Relaxed point defects in CsAlSi2Sb4Se12 (P-42c)

Each is one defect in a periodic cell, named by the atoms that it adds and removes. Nearby atoms may have rearranged, and its site needn't be the most stable one. Unless it was free, the lattice is the bulk crystal's, which may come from another functional.

Sb in place of one Al atom (Al3Cs4Sb17Se48Si8, charge +2), relaxed in r2SCAN+rVV10:
80
Lattice="0 10.6828 -10.2766 10.6828 0 -10.2766 -10.6828 0 -10.2766" pbc="T T T"
Se 1.608 9.598 -27.163
Al -0.001 10.679 -25.741
Sb 2.372 7.821 -25.479
Se 4.265 9.405 -24.621
Se -1.078 9.077 -24.324
Cs -0.016 5.464 -23.178
Si 5.299 8.014 -23.134
Se 3.874 6.622 -22.031
Se 1.123 9.096 -21.954
Se -4.27 9.372 -21.659
Se 6.396 9.394 -21.665
Sb 2.493 3.036 -20.988
Sb -2.366 7.795 -20.786
Sb 2.866 8.287 -20.275
Sb -7.582 8.165 -20.125
Se 1.266 6.366 -19.48
Se -1.332 4.278 -19.421
Se 1.557 1.294 -19.236
Se 9.134 9.379 -19.234
Se 4.052 3.819 -19.065
Se 6.628 6.865 -19.064
Se -1.607 9.596 -19.144
Se -4.054 6.85 -19.017
Si 2.652 5.304 -18.014
Si -7.998 5.292 -17.936
Si -2.686 5.387 -17.931
Cs 5.23 10.651 -17.907
Se -1.615 1.073 -16.883
Se -4.086 3.922 -16.879
Se 6.611 3.932 -16.949
Se 4.067 6.744 -16.95
Se -6.598 6.754 -16.883
Se 1.577 9.568 -16.777
Se 1.283 4.207 -16.555
Se 9.396 6.465 -16.552
Se -1.282 6.442 -16.475
Sb 2.909 2.369 -15.661
Sb 7.775 8.309 -15.662
Sb -2.876 8.315 -15.593
Al -0.003 10.681 -15.346
Sb -2.372 2.855 -15.199
Sb 8.283 2.944 -15.202
Sb 2.396 7.731 -15.201
Se -4.266 1.272 -14.34
Se 6.401 1.341 -14.324
Se 4.279 9.335 -14.328
Se 1.083 1.592 -14.046
Se -6.786 4.062 -13.876
Se 3.871 4.088 -13.94
Se -3.896 6.617 -13.875
Se 6.813 6.591 -13.939
Se -1.06 9.056 -13.931
Si -5.298 2.666 -12.856
Si 5.313 2.705 -12.85
Cs 0.016 5.217 -12.898
Si 5.371 7.975 -12.853
Se -3.874 4.06 -11.751
Se -1.114 1.591 -11.675
Se 9.27 1.713 -11.713
Se 6.781 4.107 -11.746
Se 3.905 6.573 -11.745
Se 1.416 8.965 -11.715
Se -6.392 1.288 -11.385
Se 4.275 1.309 -11.379
Sb -2.492 7.642 -10.711
Sb 2.365 2.883 -10.51
Sb 0.003 10.679 -10.456
Al 0.002 -0.001 -10.273
Sb -2.864 2.392 -9.998
Sb 7.581 2.516 -9.849
Se -1.27 4.315 -9.199
Se 1.33 6.404 -9.148
Se 1.61 1.082 -8.867
Se 4.054 3.829 -8.743
Si -2.659 5.376 -7.735
Cs -5.23 0.025 -7.634
Se -1.588 1.102 -6.501
Se 1.28 4.234 -6.203
Sb 2.875 2.363 -5.317
Se 1.057 1.623 -3.655

Sb in place of one Al atom (Al3Cs4Sb17Se48Si8, charge +1, atomic moments summing to 0.7 μB), relaxed in r2SCAN+rVV10:
80
Lattice="0 10.6828 -10.2766 10.6828 0 -10.2766 -10.6828 0 -10.2766" pbc="T T T"
Se 1.625 9.602 -27.242
Al -0.002 10.679 -25.848
Sb 2.33 7.852 -25.498
Se 4.2 9.448 -24.608
Se -1.053 9.107 -24.384
Si 5.248 8.036 -23.153
Cs -0.019 5.537 -23.133
Si -5.224 7.951 -23.083
Se 3.823 6.614 -22.081
Se 1.067 9.092 -21.938
Se -4.17 9.393 -21.662
Se 6.343 9.399 -21.674
Sb 2.486 2.969 -20.982
Sb -2.346 7.796 -20.686
Sb 2.86 8.279 -20.307
Sb -7.619 8.125 -20.174
Se 1.262 6.377 -19.483
Se 1.54 1.1 -19.435
Se -1.383 4.383 -19.386
Se 9.148 9.568 -19.431
Se 4.051 3.833 -19.086
Se 6.626 6.841 -19.086
Se -1.61 9.642 -19.08
Se -4.079 6.93 -18.915
Si 2.655 5.304 -18.028
Cs 5.252 10.603 -17.97
Si -7.977 5.232 -17.861
Si -2.709 5.446 -17.859
Se -1.633 1.07 -16.964
Se 4.058 6.749 -16.952
Se 6.62 3.927 -16.945
Se -4.087 3.963 -16.807
Se -6.6 6.717 -16.811
Se 1.582 9.544 -16.695
Se 1.258 4.213 -16.592
Se 9.421 6.459 -16.59
Se -1.287 6.493 -16.412
Sb 2.895 2.394 -15.682
Sb 7.789 8.285 -15.684
Sb -2.889 8.37 -15.558
Al -0.001 10.679 -15.28
Sb -2.333 2.825 -15.221
Sb 8.247 2.974 -15.121
Sb 2.435 7.7 -15.124
Se -4.201 1.231 -14.326
Se 6.326 1.391 -14.298
Se 4.356 9.286 -14.306
Se 1.053 1.568 -14.106
Se -6.729 4.034 -13.909
Se 3.759 4.101 -13.894
Se -3.955 6.646 -13.909
Se 6.923 6.582 -13.895
Se -1.085 9.082 -13.862
Si -5.248 2.646 -12.874
Cs 0.021 5.142 -12.855
Si 5.224 2.732 -12.802
Se 9.245 2.112 -11.833
Se -3.823 4.067 -11.801
Se 1.449 8.577 -11.833
Se -1.062 1.594 -11.659
Se 6.571 4.182 -11.656
Se 4.112 6.5 -11.661
Se -6.339 1.282 -11.394
Se 4.175 1.29 -11.38
Sb -0.001 10.68 -10.93
Sb -2.489 7.705 -10.704
Sb 2.344 2.882 -10.409
Al 0.002 0 -10.225
Sb -2.859 2.401 -10.029
Sb 7.626 2.554 -9.9
Se -1.263 4.302 -9.199
Se 1.384 6.297 -9.116
Se 1.614 1.036 -8.801
Se 4.077 3.75 -8.639
Cs -5.251 0.075 -7.69
Si -2.661 5.372 -7.747
Se -1.59 1.125 -6.416
Se 1.284 4.181 -6.139
Sb 2.891 2.308 -5.284
Se 1.087 1.593 -3.589

Sb in place of one Si atom (Al4Cs4Sb17Se48Si7, charge +1), relaxed in r2SCAN+rVV10:
80
Lattice="0 10.6828 -10.2766 10.6828 0 -10.2766 -10.6828 0 -10.2766" pbc="T T T"
Se 1.624 9.588 -27.103
Al -0.007 10.644 -25.701
Sb 2.435 7.794 -25.461
Se 4.353 9.395 -24.672
Se -1.086 9.036 -24.301
Cs -0.034 5.368 -23.192
Si -5.33 7.994 -23.089
Se 3.931 6.662 -22.103
Se 1.135 9.143 -22.008
Se 6.467 9.396 -21.703
Se -4.252 9.398 -21.647
Sb 2.283 2.78 -20.954
Sb -2.358 7.811 -20.826
Sb 3.013 8.428 -20.414
Sb -7.816 8.27 -20.309
Se 1.202 6.681 -19.669
Se -1.192 4.274 -19.45
Se 4.046 3.789 -19.255
Se 1.603 1.031 -19.224
Se -1.595 9.619 -19.181
Se 9.05 9.523 -19.134
Se -3.989 6.797 -19.046
Se 6.513 6.818 -19.039
Sb 2.529 5.327 -17.981
Si 7.898 5.349 -17.983
Si -2.581 5.354 -17.987
Cs -5.302 10.624 -18.025
Se -4.006 3.925 -16.922
Se 6.512 3.882 -16.916
Se -6.594 6.789 -16.94
Se -1.621 1.066 -16.805
Se 1.606 9.627 -16.761
Se 4.055 6.863 -16.708
Se -1.184 6.424 -16.529
Se 9.321 6.399 -16.538
Se 1.205 3.961 -16.301
Sb -2.838 8.293 -15.721
Sb 7.767 8.303 -15.658
Sb 3.019 2.233 -15.544
Sb -2.376 2.882 -15.161
Sb 8.248 2.943 -15.187
Sb 2.3 7.898 -15.014
Se -4.28 1.304 -14.336
Se 6.453 1.295 -14.265
Se 4.283 9.412 -14.264
Se 1.084 1.575 -13.989
Se -3.815 6.607 -13.963
Se -1.13 9.141 -14.033
Se 3.905 4.012 -13.856
Se -6.808 4.092 -13.93
Se 6.801 6.617 -13.902
Si -5.354 2.697 -12.878
Si -5.263 8.013 -12.91
Si 5.402 2.672 -12.777
Cs -0.045 5.32 -12.758
Se -3.909 4.077 -11.777
Se 3.909 6.589 -11.751
Se 9.529 1.536 -11.665
Se -1.111 1.639 -11.684
Se 6.84 4.084 -11.713
Se 1.04 8.985 -11.69
Se -6.422 1.27 -11.437
Se 4.325 1.282 -11.316
Sb 2.418 2.888 -10.516
Sb -2.433 7.736 -10.502
Al 0.004 0.042 -10.292
Al -0.047 10.603 -10.285
Sb -2.917 2.393 -10.034
Sb 7.836 2.399 -9.97
Se -1.363 4.302 -9.159
Se 1.283 6.384 -9.177
Se 1.622 1.087 -8.877
Se 4.079 3.867 -8.752
Cs 5.376 0.054 -7.657
Si 2.681 5.332 -7.71
Se -1.634 1.162 -6.563
Se 1.274 4.284 -6.249
Sb 2.861 2.408 -5.384
Al -0.041 0.073 -5.143
Se 1.023 1.699 -3.735

Sb in place of one Si atom (Al4Cs4Sb17Se48Si7, charge -1), loosely relaxed in r2SCAN+rVV10:
80
Lattice="0 10.6828 -10.2766 10.6828 0 -10.2766 -10.6828 0 -10.2766" pbc="T T T"
Se 1.624 9.62 -27.107
Al 0.021 10.677 -25.665
Sb 2.415 7.799 -25.488
Se 4.317 9.384 -24.645
Se -0.949 8.995 -24.249
Cs -0.042 5.062 -23.476
Si -5.251 8.18 -22.932
Se 3.735 6.607 -22.183
Se 1.413 9.665 -22.215
Se 6.326 9.34 -21.626
Se -4.17 9.512 -21.475
Sb -2.089 7.798 -20.919
Sb 2.35 2.961 -20.799
Al 10.643 10.681 -20.568
Sb 2.426 8.131 -20.47
Se 0.576 6.34 -20.337
Sb -7.821 8.353 -20.265
Se -1.238 3.991 -19.332
Se -1.339 9.614 -19.27
Se 1.525 1.144 -19.17
Se -3.819 6.766 -19.186
Se 9.022 9.581 -19.17
Se 4.043 3.828 -19.031
Se 6.53 6.816 -19.02
Si -2.601 5.25 -18.014
Si -7.935 5.367 -18.015
Sb 2.644 5.788 -18.027
Cs 5.201 10.367 -17.967
Si 7.922 5.372 -17.933
Se -6.557 6.841 -16.962
Se -4.075 3.892 -16.899
Se 6.576 3.858 -16.87
Se 1.648 9.309 -16.825
Se -1.679 1.014 -16.734
Se -1.269 6.352 -16.506
Se 9.322 6.438 -16.483
Se 1.258 4.333 -16.346
Se 4.411 6.703 -16.321
Sb 2.915 2.482 -15.651
Sb -2.941 8.195 -15.713
Al -0.014 10.51 -15.553
Sb 7.803 8.358 -15.547
Sb 8.303 2.771 -15.221
Sb -2.4 2.898 -15.142
Sb 2.542 7.8 -14.913
Se -4.272 1.294 -14.282
Se 6.386 1.266 -14.306
Se 1.074 1.68 -14.051
Se -1.157 9.015 -14.065
Se 4.294 9.541 -14.1
Se -6.863 3.977 -13.93
Se -3.913 6.565 -13.899
Se 3.911 4.079 -13.819
Se 6.873 6.746 -13.71
Si -5.387 7.968 -12.86
Si -5.393 2.634 -12.805
Si 5.387 2.687 -12.807
Cs -0.023 5.374 -12.801
Se 6.873 4.06 -11.758
Se 9.526 1.541 -11.729
Se -1.085 1.808 -11.681
Se -3.988 4.089 -11.738
Se 3.991 6.701 -11.661
Se 1.059 9.056 -11.664
Se -6.462 1.276 -11.308
Se 4.344 1.305 -11.323
Sb 2.474 2.949 -10.526
Sb -2.461 7.76 -10.512
Al 0.107 0.202 -10.366
Sb 7.742 2.277 -10.033
Sb -2.926 2.425 -10.013
Se 1.303 6.416 -9.162
Se -1.361 4.326 -9.125
Se 1.625 1.241 -8.826
Se 4.16 3.947 -8.803
Cs -5.386 0.019 -7.7
Se -1.7 0.944 -6.617
Se 1.355 4.277 -6.289
Sb 2.912 2.335 -5.475
Se 1.074 1.476 -3.909

Si in place of one Al atom (Al7Cs8Sb32Se96Si17, charge +1), relaxed in r2SCAN+rVV10:
160
Lattice="10.6828 10.6828 -10.2766 10.6828 -10.6828 -10.2766 -10.6828 10.6828 -10.2766" pbc="T T T"
Se 9.053 11.738 -27.076
Sb 7.778 8.305 -25.916
Sb 13.082 7.803 -25.442
Se 4.265 9.384 -24.578
Se 6.4 11.974 -24.585
Se 9.594 9.059 -24.275
Se 3.867 4.067 -24.178
Se 14.595 4.056 -24.187
Se 6.799 6.608 -24.181
Se 3.883 14.764 -24.191
Si 5.332 2.675 -23.117
Cs 10.687 5.347 -23.109
Si 5.337 7.996 -23.111
Si 5.336 13.371 -23.115
Se 9.586 1.612 -21.953
Se 6.77 4.06 -22.023
Se 3.88 6.61 -22.033
Se 14.576 6.605 -22.04
Se 3.811 17.349 -22.042
Se 11.791 9.074 -21.944
Se 4.234 1.273 -21.663
Se 14.968 1.281 -21.65
Se 6.416 9.39 -21.657
Se 4.26 11.979 -21.654
Sb 2.371 2.918 -20.884
Sb 13.074 2.891 -20.823
Sb 8.294 7.778 -20.815
Sb 2.372 13.578 -20.815
Al 0 10.682 -20.54
Sb 7.792 2.374 -20.294
Sb 2.887 8.288 -20.284
Sb 7.782 13.073 -20.294
Sb 18.449 2.371 -20.223
Se 9.386 4.264 -19.454
Se 1.28 6.394 -19.456
Se 11.975 6.413 -19.449
Se 1.276 17.127 -19.444
Se 9.074 -1.106 -19.165
Se 19.898 -1.137 -19.199
Se 1.468 1.129 -19.201
Se 12.293 1.104 -19.164
Se 9.071 9.571 -19.163
Se 1.617 11.784 -19.152
Se 4.011 3.802 -19.06
Se 14.753 3.873 -19.069
Se 6.607 6.798 -19.062
Se 4.058 14.586 -19.081
Si 2.658 5.314 -17.986
Si 7.992 5.337 -17.992
Si 13.369 5.334 -17.995
Cs 5.347 10.68 -17.994
Si -2.661 16.049 -17.984
Si 2.677 16.029 -17.989
Cs 5.428 0.009 -17.932
Cs 15.938 -0.012 -17.931
Se 6.598 3.889 -16.914
Se 17.296 3.871 -16.927
Se 4.058 6.762 -16.917
Se 6.605 14.574 -16.921
Se 1.631 -1.058 -16.798
Se 12.295 -1.093 -16.811
Se 9.07 1.092 -16.812
Se 1.611 9.576 -16.807
Se -1.612 11.788 -16.807
Se 9.066 11.769 -16.833
Se 1.282 4.234 -16.516
Se 11.979 4.26 -16.529
Se -1.298 6.404 -16.514
Se 9.388 6.404 -16.526
Se 1.298 14.958 -16.514
Se -1.284 17.129 -16.515
Sb 7.779 -2.393 -15.66
Sb 13.585 2.393 -15.661
Sb -2.909 8.289 -15.673
Sb 7.798 8.288 -15.669
Sb 2.909 13.074 -15.672
Sb 2.905 2.377 -15.639
Al 0 -0.001 -15.39
Al 10.682 0 -15.411
Al 0 10.682 -15.412
Sb 13.078 -2.899 -15.173
Sb -2.397 2.878 -15.166
Sb 8.288 2.898 -15.174
Sb 2.393 7.778 -15.16
Sb 13.063 7.781 -15.194
Sb -2.393 13.586 -15.159
Se 4.284 -1.294 -14.306
Se 6.418 1.297 -14.302
Se -6.442 9.397 -14.316
Se 4.281 9.383 -14.318
Se -4.28 11.981 -14.318
Se 6.442 11.966 -14.317
Se 9.586 -1.617 -14.019
Se 1.09 1.621 -13.998
Se 11.779 1.618 -14.019
Se 9.622 9.047 -14.034
Se -1.111 9.066 -14.024
Se 1.11 12.298 -14.023
Se 6.802 -4.083 -13.913
Se 3.883 4.074 -13.905
Se -3.912 6.624 -13.911
Se 6.816 6.615 -13.901
Cs 10.67 -5.257 -12.893
Cs 10.696 5.255 -12.893
Si 5.348 -2.691 -12.837
Si 5.346 2.686 -12.835
Cs -0.004 5.334 -12.833
Si -5.364 8.022 -12.845
Si 5.35 8.006 -12.84
Si 5.364 13.341 -12.844
Se 6.872 -6.67 -11.765
Se -3.892 4.076 -11.766
Se 6.802 4.072 -11.758
Se 11.784 -1.607 -11.664
Se -1.106 1.609 -11.667
Se 9.583 1.607 -11.663
Se 3.911 6.621 -11.746
Se 1.099 9.071 -11.678
Se 9.549 -9.223 -11.63
Se 11.816 9.218 -11.63
Se 6.424 -1.297 -11.378
Se 4.268 1.293 -11.379
Se -4.284 9.399 -11.376
Se 6.45 9.407 -11.387
Sb 8.31 7.76 -10.607
Sb 8.312 -2.896 -10.537
Sb 2.388 2.904 -10.539
Sb -2.391 7.79 -10.546
Al 0 -0.001 -10.274
Al 0.001 10.682 -10.283
Si 10.682 10.68 -10.274
Sb 2.901 -2.391 -10.016
Sb 7.795 2.394 -10.008
Sb 2.891 8.307 -10.018
Sb -7.764 8.308 -9.948
Se 9.408 -6.447 -9.167
Se -1.293 4.271 -9.174
Se 9.401 4.289 -9.177
Se 1.297 6.419 -9.176
Se 9.068 -1.102 -8.875
Se 1.613 1.11 -8.886
Se 6.625 -3.906 -8.805
Se 4.075 3.885 -8.785
Se -4.07 6.809 -8.792
Se 6.669 6.879 -8.783
Si 8.006 -5.35 -7.713
Cs 5.336 0.002 -7.716
Si -2.686 5.348 -7.718
Si 2.69 5.345 -7.714
Se -6.613 6.81 -6.651
Se 4.078 -3.891 -6.646
Se 1.618 -1.087 -6.556
Se 6.623 3.918 -6.636
Se 4.084 6.793 -6.637
Se -1.297 6.422 -6.252
Se 1.292 4.277 -6.249
Sb 2.884 2.395 -5.391
Al 0 0 -5.158
Sb -2.379 2.9 -4.918
Se 1.061 1.635 -3.755

Al in place of one Si atom (Al9Cs8Sb32Se96Si15, charge -1), relaxed in r2SCAN+rVV10:
160
Lattice="10.6828 10.6828 -10.2766 10.6828 -10.6828 -10.2766 -10.6828 10.6828 -10.2766" pbc="T T T"
Se 9.078 11.744 -27.068
Sb 7.783 8.294 -25.948
Al 10.689 10.653 -25.661
Sb 13.083 7.776 -25.426
Se 4.282 9.396 -24.603
Se 6.434 11.982 -24.586
Se 9.571 9.04 -24.279
Se 3.892 4.052 -24.223
Se 14.574 4.071 -24.203
Se 6.795 6.609 -24.207
Se 3.889 14.751 -24.206
Si 16.029 2.686 -23.121
Cs 10.673 5.337 -23.127
Si 5.34 7.999 -23.127
Si 5.347 13.366 -23.125
Se 6.787 4.054 -22.08
Se 3.877 6.621 -22.068
Se 14.575 6.614 -22.037
Se 3.895 17.295 -22.044
Se 9.574 1.613 -21.947
Se 11.778 9.064 -21.945
Se 4.255 1.237 -21.734
Se 14.945 1.297 -21.658
Se 6.431 9.387 -21.672
Se 4.265 11.976 -21.667
Sb 2.451 2.898 -20.782
Sb 13.073 2.906 -20.81
Sb 8.301 7.773 -20.823
Sb 2.395 13.599 -20.82
Al 10.675 10.679 -20.552
Al 10.673 0.009 -20.545
Sb 7.759 2.39 -20.312
Sb 18.466 2.376 -20.291
Sb 2.82 8.265 -20.304
Sb 7.772 13.065 -20.287
Se 1.225 6.399 -19.562
Se 9.373 4.255 -19.445
Se 11.978 6.412 -19.45
Se 1.302 17.098 -19.447
Se 9.065 -1.1 -19.154
Se 19.765 -1.121 -19.156
Se 1.61 1.071 -19.175
Se 12.291 1.114 -19.157
Se 9.07 9.566 -19.162
Se 1.602 11.822 -19.164
Se 14.76 3.888 -19.06
Se 6.603 6.778 -19.096
Se 4.08 14.568 -19.061
Se 4.125 3.768 -19.044
Cs 16.038 -0.004 -17.979
Cs 5.282 0.084 -17.974
Si -2.655 5.342 -17.986
Al 2.679 5.342 -17.985
Si 7.984 5.342 -17.986
Si 13.371 5.343 -17.986
Cs 5.275 10.593 -17.993
Si 2.696 16.025 -17.984
Se 6.603 3.907 -16.875
Se 17.327 3.896 -16.889
Se 4.126 6.916 -16.928
Se 6.613 14.58 -16.896
Se 1.606 -1.123 -16.801
Se 12.289 -1.088 -16.807
Se 9.067 1.107 -16.807
Se 1.61 9.62 -16.795
Se -1.601 11.79 -16.813
Se 9.061 11.771 -16.814
Se 11.979 4.27 -16.523
Se 9.371 6.432 -16.528
Se -1.277 6.452 -16.537
Se 1.302 14.949 -16.523
Se -1.292 17.098 -16.523
Se 1.23 4.286 -16.403
Sb 7.764 -2.379 -15.685
Sb 2.828 2.416 -15.668
Sb 13.582 2.385 -15.676
Sb -2.902 8.31 -15.682
Sb 7.751 8.297 -15.665
Sb 2.898 13.06 -15.666
Al 10.674 0.007 -15.411
Al -0.002 10.69 -15.401
Al 10.673 10.677 -15.418
Sb 13.071 -2.883 -15.154
Sb -2.345 2.886 -15.158
Sb 8.299 2.905 -15.151
Sb 2.45 7.791 -15.192
Sb 13.077 7.784 -15.165
Sb -2.385 13.58 -15.163
Se 4.271 -1.291 -14.298
Se 6.429 1.296 -14.3
Se -6.412 9.383 -14.316
Se -4.25 11.955 -14.338
Se 6.421 11.985 -14.314
Se 4.254 9.448 -14.238
Se 9.56 -1.606 -14.03
Se 1.12 1.522 -13.961
Se 11.787 1.62 -14.023
Se -1.126 9.088 -14.015
Se 9.561 9.073 -14.024
Se 1.096 12.312 -14.007
Se 6.793 -4.071 -13.93
Se 3.878 4.062 -13.902
Se -3.882 6.612 -13.937
Se 6.784 6.631 -13.896
Cs 0.051 5.358 -12.888
Si -5.344 13.332 -12.872
Cs 10.733 -5.354 -12.796
Si 5.35 -2.683 -12.841
Si 5.342 2.684 -12.843
Cs 10.676 5.344 -12.839
Si -5.332 7.995 -12.85
Si 5.336 8.034 -12.824
Se 6.795 -6.613 -11.758
Se -3.891 4.072 -11.762
Se 6.794 4.075 -11.763
Se 3.889 6.631 -11.75
Se 9.566 -9.088 -11.674
Se 11.788 -1.523 -11.727
Se -1.108 1.613 -11.66
Se 9.582 1.642 -11.688
Se 1.085 9.083 -11.667
Se 11.769 9.051 -11.684
Se 6.438 -1.297 -11.382
Se 4.279 1.288 -11.37
Se -4.254 9.381 -11.384
Se 6.432 9.409 -11.358
Sb 8.34 -2.889 -10.536
Sb 2.387 2.891 -10.543
Sb -2.372 7.778 -10.533
Sb 8.296 7.778 -10.533
Al 10.689 0.031 -10.297
Al 10.681 10.674 -10.285
Sb 2.895 -2.386 -10.02
Sb 7.788 2.391 -10.026
Sb -7.789 8.303 -10.03
Sb 2.881 8.309 -10.016
Se 9.404 -6.446 -9.163
Se -1.298 4.256 -9.166
Se 9.392 4.269 -9.17
Se 1.282 6.419 -9.175
Se 9.083 -1.074 -8.896
Se 1.606 1.101 -8.884
Se 6.645 -3.893 -8.804
Se 4.061 3.892 -8.789
Se -4.07 6.79 -8.799
Se 6.613 6.798 -8.781
Cs 5.363 0.001 -7.71
Si -2.684 5.344 -7.709
Si 2.67 5.344 -7.709
Si 8 5.34 -7.707
Se 4.079 -3.885 -6.638
Se 6.613 3.884 -6.634
Se -6.601 6.799 -6.632
Se 4.061 6.796 -6.631
Se 1.613 -1.099 -6.533
Se -1.298 6.433 -6.253
Se 1.285 4.265 -6.244
Sb 2.888 2.373 -5.407
Sb -2.377 2.899 -4.887
Se 1.094 1.604 -3.75

One Cs vacancy (Al8Cs7Sb32Se96Si16, charge -1), relaxed in r2SCAN+rVV10:
159
Lattice="10.6828 10.6828 -10.2766 10.6828 -10.6828 -10.2766 -10.6828 10.6828 -10.2766" pbc="T T T"
Se 9.06 11.769 -27.082
Sb 7.77 8.297 -25.939
Al 10.675 10.671 -25.679
Sb 13.075 7.79 -25.443
Se 4.272 9.384 -24.575
Se 6.414 11.98 -24.576
Se 9.549 9.077 -24.277
Se 3.887 4.076 -24.206
Se 14.564 4.069 -24.212
Se 6.797 6.606 -24.188
Se 3.887 14.759 -24.189
Si 5.33 2.682 -23.112
Si 16.022 2.688 -23.131
Cs 10.688 5.344 -23.123
Si 5.34 7.991 -23.11
Si 5.345 13.373 -23.111
Se 6.796 4.049 -22.028
Se 3.886 6.607 -22.027
Se 14.575 6.603 -22.039
Se 11.788 9.071 -21.954
Se 3.885 17.316 -22.027
Se 9.574 1.606 -21.929
Se 4.269 1.293 -21.652
Se 14.949 1.297 -21.667
Se 6.417 9.387 -21.655
Se 4.269 11.978 -21.653
Sb 2.388 2.896 -20.803
Sb 13.065 2.896 -20.813
Sb 8.298 7.782 -20.807
Sb 2.386 13.582 -20.808
Sb 7.761 2.349 -20.261
Sb 18.462 2.387 -20.308
Sb 2.885 8.3 -20.294
Sb 7.801 13.065 -20.295
Se 9.376 4.261 -19.457
Se 1.306 17.104 -19.455
Se 1.278 6.43 -19.439
Se 11.973 6.412 -19.448
Se 9.101 -1.112 -19.159
Se 19.74 -1.094 -19.162
Se 1.584 1.112 -19.158
Se 12.31 1.094 -19.163
Se 9.078 9.586 -19.164
Se 1.608 11.777 -19.164
Se 4.062 3.894 -19.052
Se 14.748 3.882 -19.061
Se 6.62 6.812 -19.052
Se 4.063 14.552 -19.052
Cs 16.025 0 -17.98
Si 2.676 5.343 -17.986
Si 8.009 5.346 -17.981
Si 13.362 5.337 -17.982
Cs 5.344 10.682 -17.981
Si 2.674 16.018 -17.98
Se 6.617 3.904 -16.912
Se 17.298 3.886 -16.906
Se 4.068 6.805 -16.913
Se 6.616 14.56 -16.913
Se 1.578 -1.108 -16.807
Se 12.308 -1.083 -16.804
Se 9.103 1.107 -16.806
Se 1.603 9.593 -16.803
Se -1.615 11.773 -16.803
Se 9.079 11.771 -16.805
Se 1.307 4.257 -16.513
Se 11.976 4.254 -16.52
Se -1.292 6.415 -16.523
Se 9.405 6.435 -16.527
Se 1.278 14.928 -16.527
Se -1.293 17.112 -16.518
Sb 7.757 -2.345 -15.709
Sb 2.927 2.347 -15.707
Sb 13.595 2.386 -15.663
Sb -2.904 8.291 -15.67
Sb 7.792 8.303 -15.676
Sb 2.891 13.06 -15.676
Al 10.691 0.013 -15.402
Al -0.008 10.681 -15.399
Sb 13.068 -2.889 -15.16
Sb -2.383 2.89 -15.161
Sb 8.291 2.894 -15.167
Sb 2.39 7.788 -15.165
Sb 13.075 7.79 -15.153
Sb -2.392 13.573 -15.153
Se 4.273 -1.294 -14.316
Se 6.411 1.293 -14.315
Se -6.405 9.385 -14.313
Se 4.274 9.387 -14.314
Se -4.279 11.979 -14.314
Se 6.413 11.976 -14.315
Se 9.569 -1.607 -14.037
Se 1.114 1.607 -14.037
Se 11.815 1.608 -14
Se -1.111 9.064 -14.014
Se 9.587 9.066 -14.012
Se 1.096 12.298 -14.011
Se 6.805 -4.047 -13.936
Se 3.879 4.047 -13.934
Se -3.885 6.606 -13.926
Se 6.805 6.611 -13.935
Si 5.333 -2.682 -12.855
Si 5.35 2.681 -12.854
Si 5.347 7.993 -12.855
Cs 10.689 -5.347 -12.837
Cs -0.005 5.345 -12.837
Cs 10.679 5.336 -12.848
Si -5.331 8 -12.834
Se 6.791 -6.605 -11.775
Se -3.886 4.074 -11.752
Se 6.789 4.078 -11.76
Se 3.895 6.605 -11.774
Se 9.561 -9.08 -11.688
Se 11.772 -1.615 -11.679
Se -1.087 1.614 -11.679
Se 9.578 1.611 -11.677
Se 1.124 9.081 -11.69
Se 11.792 9.077 -11.65
Se 6.41 -1.297 -11.379
Se 4.272 1.295 -11.378
Se -4.268 9.39 -11.378
Se 6.419 9.386 -11.392
Sb 8.293 -2.899 -10.542
Sb 2.389 2.898 -10.542
Sb -2.389 7.787 -10.527
Sb 8.301 7.787 -10.534
Al 10.677 -10.673 -10.279
Al 0.008 0 -10.283
Al 10.676 -0.001 -10.282
Al 0.007 10.673 -10.281
Sb 2.9 -2.393 -10.026
Sb 7.784 2.392 -10.025
Sb -7.76 8.333 -9.982
Sb 2.906 8.296 -10.032
Se 9.392 -6.425 -9.172
Se -1.278 4.254 -9.164
Se 9.391 4.271 -9.171
Se 1.291 6.427 -9.174
Se 9.066 -1.102 -8.888
Se 1.62 1.099 -8.888
Se 6.614 -3.891 -8.788
Se 4.067 3.891 -8.788
Se -4.063 6.79 -8.775
Se 6.618 6.801 -8.783
Si 8.003 -5.345 -7.711
Cs 5.341 -0.004 -7.704
Si -2.676 5.34 -7.71
Si 2.678 5.345 -7.712
Si 8.004 5.346 -7.703
Se 4.071 -3.895 -6.626
Se 6.612 3.895 -6.624
Se -6.618 6.779 -6.635
Se 4.067 6.797 -6.631
Se 1.615 -1.094 -6.527
Se 1.291 4.268 -6.246
Se -1.308 6.425 -6.237
Sb 2.904 2.392 -5.394
Al 0.008 0 -5.125
Sb -2.388 2.894 -4.889
Se 1.108 1.619 -3.739
